Relaxed structures from a DFT study of Sn on Ru's site at the top of the slip by 1/3[-12-10] on (10-10) in Ru (P63/mmc)

They can include metastable forms and reference structures, such as a clean host or a free molecule. Learned potentials proposed many of the starting structures, and made any amorphous part.

A guest at one site (Ru143Sn), relaxed in r2SCAN with the slip held:
144
Lattice="5.4086 -8.5252 0 5.4086 8.5252 0 0.2704 0 21.2724" pbc="T T T"
Ru 5.407 -5.329 0.713
Ru 2.704 -1.065 0.71
Ru 5.41 -1.065 0.713
Ru 8.113 -1.065 0.712
Ru 2.704 3.196 0.71
Ru 5.41 3.196 0.713
Ru 8.113 3.196 0.712
Ru 5.407 7.46 0.713
Ru 4.056 -3.197 1.488
Ru 6.761 -3.197 1.488
Ru 1.349 1.066 1.487
Ru 4.059 1.066 1.488
Ru 6.762 1.066 1.491
Ru 9.464 1.066 1.492
Ru 4.056 5.328 1.488
Ru 6.761 5.328 1.488
Ru 4.056 -5.328 3.041
Ru 6.761 -5.327 3.042
Ru 1.352 -1.067 3.042
Ru 4.056 -1.067 3.042
Ru 6.761 -1.065 3.042
Ru 9.465 -1.066 3.041
Ru 4.056 3.198 3.042
Ru 6.761 3.197 3.042
Ru 5.412 -7.46 3.837
Ru 2.704 -3.195 3.828
Ru 5.409 -3.197 3.823
Ru 8.113 -3.199 3.828
Ru 2.703 1.066 3.828
Ru 5.407 1.066 3.836
Ru 8.113 1.066 3.83
Ru 5.409 5.329 3.823
Ru 5.407 -5.328 5.391
Ru 2.705 -1.062 5.398
Ru 5.409 -1.067 5.391
Ru 8.113 -1.076 5.4
Ru 2.705 3.193 5.398
Ru 5.409 3.198 5.391
Ru 8.113 3.207 5.4
Ru 5.407 7.459 5.391
Ru 4.073 1.066 6.139
Ru 4.062 -3.21 6.178
Ru 6.758 -3.186 6.175
Ru 1.335 1.066 6.151
Ru 6.759 1.066 6.194
Ru 9.462 1.066 6.187
Ru 4.062 5.341 6.178
Ru 6.758 5.318 6.175
Ru 4.059 -5.323 7.674
Ru 6.756 -5.265 7.652
Ru 1.348 -1.129 7.652
Ru 4.06 -1.13 7.654
Ru 6.758 -1.079 7.668
Ru 9.468 -1.071 7.674
Ru 6.758 3.21 7.668
Ru 4.06 3.261 7.654
Ru 8.11 1.066 8.538
Ru 5.324 -7.46 8.588
Ru 2.703 -3.206 8.572
Ru 5.412 -3.193 8.589
Ru 8.112 -3.188 8.572
Sn 2.707 1.066 8.603
Ru 5.488 1.066 8.598
Ru 5.412 5.324 8.589
Ru 4.332 -5.348 10.239
Ru 7.009 -5.252 10.235
Ru 1.601 -1.142 10.235
Ru 4.349 -1.101 10.245
Ru 7.027 -1.047 10.232
Ru 9.74 -1.046 10.239
Ru 4.349 3.232 10.245
Ru 7.027 3.178 10.232
Ru 5.698 -7.46 11.135
Ru 2.977 -3.21 11.132
Ru 5.672 -3.197 11.134
Ru 8.386 -3.184 11.132
Ru 5.674 1.066 11.144
Ru 8.381 1.066 11.124
Ru 5.672 5.328 11.134
Ru 2.973 1.066 11.178
Ru 5.676 -5.328 12.613
Ru 2.975 -1.082 12.594
Ru 5.683 -1.065 12.612
Ru 8.382 -1.061 12.598
Ru 2.975 3.213 12.594
Ru 5.683 3.196 12.612
Ru 8.382 3.193 12.598
Ru 5.676 7.459 12.613
Ru 4.323 -3.199 13.403
Ru 7.034 -3.196 13.401
Ru 1.623 1.066 13.405
Ru 4.326 1.066 13.403
Ru 7.034 1.066 13.397
Ru 9.736 1.066 13.389
Ru 4.323 5.331 13.403
Ru 7.034 5.327 13.401
Ru 4.326 -5.332 14.969
Ru 7.033 -5.327 14.97
Ru 1.624 -1.067 14.97
Ru 4.325 -1.067 14.971
Ru 7.033 -1.063 14.971
Ru 9.734 -1.062 14.969
Ru 4.325 3.198 14.971
Ru 7.033 3.194 14.971
Ru 5.679 -3.197 15.749
Ru 5.679 5.328 15.749
Ru 5.68 -7.46 15.751
Ru 2.974 -3.198 15.751
Ru 8.383 -3.196 15.751
Ru 2.974 1.066 15.752
Ru 5.678 1.066 15.751
Ru 8.384 1.066 15.752
Ru 5.678 -5.327 17.303
Ru 2.975 -1.066 17.303
Ru 5.68 -1.067 17.303
Ru 8.384 -1.065 17.304
Ru 2.975 3.197 17.303
Ru 5.68 3.198 17.303
Ru 8.384 3.197 17.304
Ru 5.678 7.459 17.303
Ru 4.326 -3.197 18.083
Ru 7.031 -3.197 18.083
Ru 1.621 1.066 18.082
Ru 4.329 1.066 18.083
Ru 7.031 1.066 18.084
Ru 9.736 1.066 18.084
Ru 4.326 5.328 18.083
Ru 7.031 5.328 18.083
Ru 4.328 -5.328 19.646
Ru 7.031 -5.328 19.646
Ru 1.623 -1.065 19.646
Ru 4.326 -1.065 19.645
Ru 7.031 -1.066 19.646
Ru 9.736 -1.066 19.646
Ru 4.326 3.197 19.645
Ru 7.031 3.197 19.646
Ru 5.681 -7.46 20.421
Ru 2.975 -3.196 20.418
Ru 5.679 -3.197 20.42
Ru 8.383 -3.198 20.418
Ru 2.974 1.066 20.419
Ru 5.677 1.066 20.42
Ru 8.383 1.066 20.418
Ru 5.679 5.328 20.42

A guest at one site (Ru143Sn), relaxed in r2SCAN with the slip held:
144
Lattice="5.4086 -8.5252 0 5.4086 8.5252 0 0.2704 0 21.2724" pbc="T T T"
Ru 5.407 -5.328 0.706
Ru 2.704 -1.066 0.71
Ru 5.409 -1.065 0.71
Ru 8.113 -1.065 0.71
Ru 2.706 3.197 0.707
Ru 5.41 3.197 0.711
Ru 8.111 3.197 0.712
Ru 5.409 7.459 0.71
Ru 4.055 -3.199 1.488
Ru 6.761 -3.198 1.491
Ru 1.352 1.067 1.491
Ru 4.058 1.067 1.486
Ru 6.761 1.067 1.49
Ru 9.463 1.068 1.488
Ru 4.058 5.327 1.486
Ru 6.761 5.327 1.49
Ru 1.353 -1.068 3.042
Ru 4.057 -1.066 3.04
Ru 6.761 -1.064 3.042
Ru 9.465 -1.065 3.04
Ru 6.76 3.197 3.04
Ru 4.068 -5.328 3.052
Ru 6.76 -5.328 3.058
Ru 4.044 3.197 3.051
Ru 5.407 -7.467 3.825
Ru 2.707 -3.201 3.823
Ru 5.407 -3.19 3.825
Ru 8.114 -3.188 3.827
Ru 2.705 1.057 3.827
Ru 5.407 1.069 3.823
Ru 8.115 1.07 3.823
Ru 5.407 5.325 3.823
Ru 2.748 3.197 5.348
Ru 5.365 -5.328 5.356
Ru 2.716 -1.084 5.389
Ru 5.399 -1.051 5.387
Ru 8.124 -1.047 5.389
Ru 5.407 3.197 5.401
Ru 8.11 3.197 5.399
Ru 5.399 7.445 5.387
Ru 4.057 -3.199 6.197
Ru 6.765 -3.136 6.167
Ru 1.356 1.004 6.167
Ru 4.055 1.067 6.187
Ru 6.758 1.065 6.187
Ru 9.466 1.067 6.197
Ru 4.055 5.327 6.187
Ru 6.758 5.329 6.187
Ru 4.014 -5.328 7.695
Sn 6.743 -5.328 7.736
Ru 1.355 -1.071 7.669
Ru 4.067 -1.065 7.658
Ru 6.764 -1.06 7.669
Ru 9.476 -1.066 7.658
Ru 4.085 3.197 7.683
Ru 6.763 3.197 7.666
Ru 5.368 -7.567 8.607
Ru 2.693 -3.172 8.559
Ru 5.368 -3.09 8.607
Ru 8.162 -3.085 8.598
Ru 2.754 0.953 8.598
Ru 8.102 1.04 8.559
Ru 5.41 1.064 8.565
Ru 5.41 5.329 8.565
Ru 4.341 -5.328 10.242
Ru 1.608 -1.064 10.232
Ru 4.318 -1.055 10.23
Ru 7.017 -1.067 10.232
Ru 9.726 -1.076 10.23
Ru 4.335 3.197 10.243
Ru 7.04 3.197 10.226
Ru 7.047 -5.328 10.328
Ru 5.671 -7.455 11.142
Ru 2.978 -3.201 11.12
Ru 5.671 -3.201 11.142
Ru 8.388 -3.203 11.139
Ru 2.979 1.072 11.139
Ru 5.679 1.073 11.126
Ru 8.386 1.069 11.12
Ru 5.679 5.321 11.126
Ru 5.674 -5.328 12.619
Ru 2.972 -1.067 12.594
Ru 5.677 -1.064 12.598
Ru 8.38 -1.065 12.594
Ru 2.983 3.197 12.607
Ru 5.684 3.197 12.604
Ru 8.384 3.197 12.597
Ru 5.677 7.458 12.598
Ru 4.324 -3.195 13.398
Ru 7.031 -3.192 13.402
Ru 1.623 1.061 13.402
Ru 4.328 1.063 13.398
Ru 7.032 1.065 13.393
Ru 9.732 1.063 13.398
Ru 4.328 5.331 13.398
Ru 7.032 5.329 13.393
Ru 4.326 -5.328 14.972
Ru 7.032 -5.328 14.972
Ru 1.622 -1.067 14.966
Ru 4.326 -1.065 14.965
Ru 7.03 -1.064 14.966
Ru 9.735 -1.066 14.965
Ru 4.328 3.197 14.971
Ru 7.033 3.197 14.964
Ru 5.679 -7.46 15.749
Ru 2.974 -3.197 15.75
Ru 5.679 -3.196 15.749
Ru 8.383 -3.197 15.75
Ru 2.975 1.065 15.75
Ru 5.68 1.066 15.75
Ru 8.383 1.065 15.75
Ru 5.68 5.328 15.75
Ru 5.679 -5.328 17.301
Ru 2.974 -1.066 17.301
Ru 5.679 -1.066 17.301
Ru 8.383 -1.066 17.301
Ru 2.976 3.197 17.301
Ru 5.68 3.197 17.304
Ru 8.382 3.197 17.304
Ru 5.679 7.459 17.301
Ru 4.326 -3.197 18.081
Ru 7.031 -3.196 18.08
Ru 1.623 1.065 18.08
Ru 4.328 1.066 18.081
Ru 7.031 1.065 18.078
Ru 9.734 1.066 18.081
Ru 4.328 5.328 18.081
Ru 7.031 5.328 18.078
Ru 4.33 -5.328 19.647
Ru 7.03 -5.328 19.645
Ru 1.623 -1.066 19.642
Ru 4.327 -1.066 19.644
Ru 7.031 -1.065 19.642
Ru 9.736 -1.065 19.644
Ru 4.324 3.197 19.647
Ru 7.031 3.197 19.641
Ru 5.68 -7.461 20.418
Ru 2.976 -3.197 20.42
Ru 5.68 -3.196 20.418
Ru 8.382 -3.196 20.418
Ru 2.973 1.065 20.418
Ru 5.678 1.066 20.42
Ru 8.385 1.066 20.42
Ru 5.678 5.328 20.42

A guest at one site (Ru143Sn), relaxed in r2SCAN with the slip held:
144
Lattice="5.4086 -8.5252 0 5.4086 8.5252 0 0.2704 0 21.2724" pbc="T T T"
Ru 5.409 -5.327 0.708
Ru 2.704 -1.068 0.709
Ru 5.409 -1.064 0.706
Ru 8.112 -1.065 0.707
Ru 2.704 3.199 0.709
Ru 5.409 3.196 0.706
Ru 8.112 3.196 0.707
Ru 5.409 7.458 0.708
Ru 4.057 -3.197 1.484
Ru 6.761 -3.198 1.492
Ru 1.352 1.066 1.49
Ru 4.056 1.066 1.501
Ru 6.761 1.066 1.487
Ru 9.465 1.066 1.5
Ru 4.057 5.328 1.484
Ru 6.761 5.329 1.492
Ru 4.057 -5.324 3.036
Ru 6.76 -5.328 3.042
Ru 1.352 -1.066 3.042
Ru 4.057 -1.07 3.037
Ru 6.76 -1.065 3.044
Ru 9.465 -1.07 3.036
Ru 4.057 3.201 3.037
Ru 6.76 3.196 3.044
Ru 5.388 -7.46 3.777
Ru 2.706 -3.208 3.816
Ru 5.406 -3.185 3.816
Ru 8.115 -3.186 3.816
Ru 2.726 1.066 3.776
Ru 5.399 1.066 3.835
Ru 8.122 1.066 3.833
Ru 5.406 5.316 3.816
Ru 5.38 -5.268 5.389
Ru 2.734 -1.128 5.391
Ru 5.408 -1.078 5.403
Ru 8.112 -1.079 5.401
Ru 5.408 3.21 5.403
Ru 8.112 3.21 5.401
Ru 2.734 3.259 5.391
Ru 5.38 7.399 5.389
Ru 4.055 -3.199 6.206
Ru 6.759 -3.199 6.189
Sn 1.356 1.066 6.198
Ru 4.125 1.066 6.211
Ru 6.761 1.066 6.187
Ru 9.398 1.066 6.21
Ru 4.055 5.33 6.206
Ru 6.759 5.33 6.189
Ru 4.066 -5.327 7.676
Ru 6.759 -5.244 7.723
Ru 1.351 -1.15 7.723
Ru 4.046 -1.077 7.675
Ru 6.763 -1.066 7.67
Ru 9.475 -1.067 7.676
Ru 4.046 3.208 7.675
Ru 6.763 3.197 7.67
Ru 5.412 -7.46 8.626
Ru 2.701 -3.244 8.579
Ru 8.109 -3.15 8.579
Ru 5.398 -3.143 8.572
Ru 2.722 1.066 8.632
Ru 5.426 1.066 8.568
Ru 8.103 1.066 8.569
Ru 5.398 5.274 8.572
Ru 4.323 -5.303 10.237
Ru 4.328 -1.068 10.24
Ru 7.031 -1.053 10.232
Ru 9.732 -1.091 10.237
Ru 4.328 3.199 10.24
Ru 7.031 3.184 10.232
Ru 7.033 -5.39 10.251
Ru 1.624 -1.003 10.251
Ru 2.966 -3.191 11.125
Ru 5.691 -3.203 11.121
Ru 8.375 -3.202 11.125
Ru 2.995 1.066 11.143
Ru 5.67 1.066 11.129
Ru 8.391 1.066 11.123
Ru 5.691 5.335 11.121
Ru 5.653 -7.46 11.151
Ru 5.675 -5.327 12.602
Ru 2.98 -1.067 12.605
Ru 5.678 -1.067 12.599
Ru 8.383 -1.067 12.6
Ru 2.98 3.198 12.605
Ru 5.678 3.199 12.599
Ru 8.383 3.199 12.6
Ru 5.675 7.458 12.602
Ru 4.328 -3.198 13.392
Ru 7.032 -3.196 13.395
Ru 1.621 1.066 13.392
Ru 4.332 1.066 13.409
Ru 7.03 1.066 13.389
Ru 9.729 1.066 13.407
Ru 4.328 5.33 13.392
Ru 7.032 5.327 13.395
Ru 4.326 -5.327 14.967
Ru 7.031 -5.328 14.965
Ru 1.622 -1.066 14.965
Ru 4.328 -1.067 14.966
Ru 7.031 -1.067 14.966
Ru 9.735 -1.066 14.967
Ru 4.328 3.198 14.966
Ru 7.031 3.198 14.966
Ru 5.678 -7.46 15.748
Ru 2.975 -3.197 15.747
Ru 5.679 -3.197 15.748
Ru 8.384 -3.197 15.747
Ru 2.975 1.066 15.748
Ru 5.679 1.066 15.749
Ru 8.382 1.066 15.749
Ru 5.679 5.328 15.748
Ru 5.678 -5.328 17.3
Ru 2.975 -1.066 17.299
Ru 5.679 -1.066 17.3
Ru 8.383 -1.066 17.299
Ru 2.975 3.197 17.299
Ru 5.679 3.197 17.3
Ru 8.383 3.197 17.299
Ru 5.678 7.46 17.3
Ru 4.327 -3.197 18.079
Ru 7.031 -3.199 18.077
Ru 1.622 1.066 18.079
Ru 4.326 1.066 18.08
Ru 7.031 1.066 18.078
Ru 9.736 1.066 18.079
Ru 4.327 5.328 18.079
Ru 7.031 5.33 18.077
Ru 4.327 -5.329 19.643
Ru 7.031 -5.329 19.642
Ru 1.623 -1.065 19.642
Ru 4.326 -1.065 19.643
Ru 7.031 -1.067 19.643
Ru 9.736 -1.064 19.643
Ru 4.326 3.196 19.643
Ru 7.031 3.198 19.643
Ru 5.679 -7.46 20.414
Ru 2.975 -3.197 20.415
Ru 5.678 -3.197 20.414
Ru 8.384 -3.197 20.415
Ru 2.975 1.066 20.414
Ru 5.68 1.066 20.415
Ru 8.382 1.066 20.417
Ru 5.678 5.328 20.414

A guest at one site (Ru143Sn), relaxed in r2SCAN with the slip held:
144
Lattice="5.4086 -8.5252 0 5.4086 8.5252 0 0.2704 0 21.2724" pbc="T T T"
Ru 5.346 -5.328 0.704
Ru 2.704 -1.06 0.717
Ru 5.409 -1.066 0.703
Ru 8.113 -1.072 0.717
Sn 2.704 3.197 0.709
Ru 5.471 3.197 0.704
Ru 8.113 3.197 0.725
Ru 5.409 7.46 0.703
Ru 4.054 -3.189 1.498
Ru 6.734 -3.134 1.519
Ru 1.326 1.002 1.519
Ru 4.083 1.002 1.518
Ru 6.763 1.058 1.498
Ru 9.462 1.058 1.498
Ru 6.763 5.336 1.498
Ru 4.083 5.391 1.518
Ru 4.06 -5.328 3.054
Ru 6.74 -5.328 3.11
Ru 1.353 -1.082 3.067
Ru 4.056 -1.082 3.067
Ru 6.761 -1.05 3.067
Ru 9.465 -1.05 3.067
Ru 4.077 3.197 3.109
Ru 6.757 3.197 3.054
Ru 5.408 -7.465 3.848
Ru 2.704 -3.195 3.84
Ru 5.408 -3.191 3.848
Ru 8.113 -3.194 3.837
Ru 2.704 1.063 3.837
Ru 5.409 1.06 3.848
Ru 8.113 1.063 3.84
Ru 5.409 5.334 3.848
Ru 5.41 -5.328 5.402
Ru 2.704 -1.064 5.409
Ru 5.408 -1.066 5.418
Ru 8.113 -1.067 5.409
Ru 2.705 3.197 5.412
Ru 5.407 3.197 5.403
Ru 8.113 3.197 5.412
Ru 5.408 7.46 5.418
Ru 4.055 -3.196 6.213
Ru 6.759 -3.197 6.209
Ru 1.351 1.066 6.209
Ru 4.058 1.066 6.21
Ru 6.762 1.065 6.212
Ru 9.464 1.065 6.213
Ru 4.058 5.328 6.21
Ru 6.762 5.329 6.212
Ru 4.055 -5.328 7.679
Ru 6.76 -5.328 7.682
Ru 1.354 -1.064 7.682
Ru 4.055 -1.064 7.682
Ru 6.762 -1.067 7.682
Ru 9.463 -1.067 7.682
Ru 4.057 3.197 7.682
Ru 6.763 3.197 7.679
Ru 5.407 -7.457 8.566
Ru 2.705 -3.196 8.568
Ru 5.407 -3.199 8.566
Ru 8.112 -3.199 8.569
Ru 2.704 1.068 8.569
Ru 5.41 1.069 8.567
Ru 8.113 1.065 8.568
Ru 5.41 5.325 8.567
Ru 4.328 -5.328 10.234
Ru 7.03 -5.328 10.233
Ru 1.622 -1.065 10.236
Ru 4.328 -1.065 10.235
Ru 7.031 -1.067 10.236
Ru 9.736 -1.066 10.235
Ru 4.328 3.197 10.232
Ru 7.029 3.197 10.235
Ru 5.678 -7.46 11.12
Ru 2.975 -3.197 11.118
Ru 5.678 -3.197 11.12
Ru 8.384 -3.198 11.12
Ru 2.975 1.067 11.12
Ru 5.679 1.066 11.121
Ru 8.383 1.066 11.118
Ru 5.679 5.328 11.121
Ru 5.68 -5.328 12.593
Ru 2.975 -1.065 12.591
Ru 5.679 -1.066 12.594
Ru 8.384 -1.066 12.591
Ru 2.975 3.197 12.593
Ru 5.678 3.197 12.595
Ru 8.383 3.197 12.59
Ru 5.679 7.46 12.594
Ru 4.327 -3.197 13.387
Ru 7.032 -3.196 13.386
Ru 1.623 1.065 13.386
Ru 4.326 1.065 13.386
Ru 7.031 1.065 13.387
Ru 9.736 1.065 13.387
Ru 4.326 5.329 13.386
Ru 7.031 5.329 13.387
Ru 4.325 -5.328 14.958
Ru 7.031 -5.328 14.954
Ru 1.623 -1.067 14.958
Ru 4.326 -1.067 14.958
Ru 7.032 -1.065 14.958
Ru 9.735 -1.065 14.958
Ru 4.327 3.197 14.954
Ru 7.033 3.197 14.957
Ru 5.677 -7.457 15.737
Ru 2.975 -3.199 15.74
Ru 5.677 -3.199 15.737
Ru 8.383 -3.197 15.74
Ru 2.975 1.066 15.74
Ru 5.681 1.068 15.737
Ru 8.383 1.068 15.74
Ru 5.681 5.326 15.737
Ru 5.686 -5.328 17.301
Ru 2.975 -1.069 17.29
Ru 5.679 -1.066 17.288
Ru 8.383 -1.062 17.29
Ru 2.975 3.197 17.299
Ru 5.672 3.197 17.302
Ru 8.383 3.197 17.284
Ru 5.679 7.459 17.288
Ru 4.328 -3.2 18.072
Ru 7.028 -3.188 18.071
Ru 1.62 1.057 18.071
Ru 4.329 1.057 18.07
Ru 7.03 1.069 18.072
Ru 9.737 1.069 18.072
Ru 4.329 5.337 18.07
Ru 7.03 5.325 18.072
Ru 4.33 -5.328 19.642
Ru 6.992 -5.328 19.593
Ru 1.612 -1.085 19.635
Ru 4.338 -1.084 19.635
Ru 7.02 -1.047 19.635
Ru 9.746 -1.047 19.635
Ru 4.366 3.197 19.592
Ru 7.028 3.197 19.642
Ru 5.681 -7.467 20.42
Ru 2.975 -3.195 20.419
Ru 5.681 -3.189 20.42
Ru 8.383 -3.129 20.387
Ru 2.975 0.998 20.387
Ru 5.677 1.058 20.42
Ru 8.383 1.064 20.419
Ru 5.677 5.336 20.42

A guest at one site (Ru143Sn), relaxed in r2SCAN with the slip held:
144
Lattice="5.4086 -8.5252 0 5.4086 8.5252 0 0.2704 0 21.2724" pbc="T T T"
Ru 2.706 -1.08 0.732
Ru 5.407 -1.052 0.732
Ru 8.114 -1.052 0.732
Ru 5.402 3.197 0.717
Ru 8.119 3.197 0.717
Ru 5.407 7.446 0.732
Ru 5.385 -5.328 0.778
Ru 2.727 3.197 0.777
Ru 4.056 -3.192 1.511
Ru 6.761 -3.194 1.499
Ru 1.352 1.063 1.499
Ru 4.057 1.06 1.511
Ru 6.76 1.064 1.503
Ru 9.465 1.061 1.511
Ru 4.057 5.334 1.511
Ru 6.76 5.33 1.503
Ru 4.058 -5.328 3.047
Ru 4.055 3.197 3.046
Ru 6.761 -5.328 3.057
Ru 1.352 -1.063 3.054
Ru 4.057 -1.066 3.062
Ru 6.761 -1.068 3.054
Ru 9.465 -1.065 3.062
Ru 6.761 3.197 3.061
Ru 5.409 -7.461 3.841
Ru 2.703 -3.198 3.843
Ru 5.409 -3.195 3.841
Ru 8.113 -3.195 3.841
Ru 2.705 1.064 3.841
Ru 5.409 1.066 3.841
Ru 8.112 1.066 3.843
Ru 5.409 5.328 3.841
Ru 5.406 -5.328 5.415
Ru 2.705 -1.065 5.413
Ru 5.408 -1.066 5.413
Ru 8.113 -1.066 5.413
Ru 2.706 3.197 5.414
Ru 5.411 3.197 5.411
Ru 8.11 3.197 5.413
Ru 5.408 7.46 5.413
Ru 4.057 -3.197 6.205
Ru 6.761 -3.197 6.205
Ru 1.352 1.066 6.205
Ru 4.056 1.066 6.205
Ru 6.761 1.065 6.204
Ru 9.465 1.066 6.205
Ru 4.056 5.328 6.205
Ru 6.761 5.329 6.204
Ru 4.056 -5.328 7.678
Ru 6.761 -5.328 7.676
Ru 1.353 -1.064 7.68
Ru 4.057 -1.065 7.678
Ru 6.761 -1.067 7.68
Ru 9.465 -1.066 7.678
Ru 4.057 3.197 7.678
Ru 6.76 3.197 7.679
Ru 5.41 -7.459 8.564
Ru 2.705 -3.197 8.564
Ru 5.41 -3.197 8.564
Ru 8.112 -3.198 8.564
Ru 2.703 1.067 8.564
Ru 5.408 1.066 8.565
Ru 8.114 1.066 8.564
Ru 5.408 5.328 8.565
Ru 4.329 -5.328 10.233
Ru 7.032 -5.328 10.231
Ru 1.622 -1.066 10.229
Ru 4.326 -1.066 10.23
Ru 7.03 -1.066 10.229
Ru 9.735 -1.065 10.23
Ru 4.326 3.197 10.232
Ru 7.032 3.197 10.227
Ru 5.679 -7.461 11.116
Ru 2.974 -3.197 11.116
Ru 5.679 -3.196 11.116
Ru 8.383 -3.196 11.117
Ru 2.974 1.064 11.117
Ru 5.68 1.065 11.116
Ru 8.383 1.065 11.116
Ru 5.68 5.329 11.116
Ru 5.68 -5.328 12.585
Ru 2.974 -1.066 12.59
Ru 5.679 -1.065 12.59
Ru 8.383 -1.065 12.59
Ru 2.974 3.197 12.584
Ru 5.683 3.197 12.588
Ru 8.379 3.197 12.59
Ru 5.679 7.459 12.59
Ru 4.325 -3.199 13.381
Ru 7.031 -3.197 13.385
Ru 1.622 1.066 13.385
Ru 4.329 1.068 13.381
Ru 7.031 1.067 13.384
Ru 9.733 1.068 13.381
Ru 4.329 5.326 13.381
Ru 7.031 5.327 13.384
Ru 7.031 3.197 14.946
Ru 4.336 -5.328 14.963
Ru 7.031 -5.328 14.963
Ru 1.623 -1.071 14.953
Ru 4.327 -1.065 14.95
Ru 7.031 -1.061 14.953
Ru 9.735 -1.066 14.95
Ru 4.318 3.197 14.963
Ru 5.676 -7.47 15.736
Ru 2.976 -3.201 15.737
Ru 5.676 -3.187 15.736
Ru 8.386 -3.187 15.736
Ru 2.977 1.056 15.736
Ru 5.678 1.069 15.737
Ru 8.384 1.069 15.737
Ru 5.678 5.325 15.737
Ru 5.642 -5.328 17.246
Ru 3.012 3.197 17.245
Ru 2.986 -1.085 17.287
Ru 5.667 -1.046 17.287
Ru 8.395 -1.046 17.287
Ru 5.675 3.197 17.295
Ru 8.387 3.197 17.295
Ru 5.667 7.44 17.287
Ru 7.031 -3.127 18.044
Ru 1.623 0.996 18.044
Ru 4.329 -3.189 18.079
Ru 4.325 1.058 18.079
Ru 7.031 1.064 18.078
Ru 9.737 1.058 18.079
Ru 4.325 5.336 18.079
Ru 7.031 5.33 18.078
Ru 4.262 -5.328 19.636
Sn 7.031 -5.328 19.638
Ru 1.623 -1.059 19.647
Ru 4.327 -1.066 19.633
Ru 7.031 -1.072 19.647
Ru 9.735 -1.066 19.633
Ru 4.391 3.197 19.635
Ru 7.031 3.197 19.655
Ru 5.652 -7.521 20.444
Ru 2.972 -3.187 20.422
Ru 5.652 -3.136 20.444
Ru 8.41 -3.135 20.443
Ru 3.002 1.004 20.443
Ru 5.682 1.056 20.422
Ru 8.38 1.056 20.422
Ru 5.682 5.338 20.422
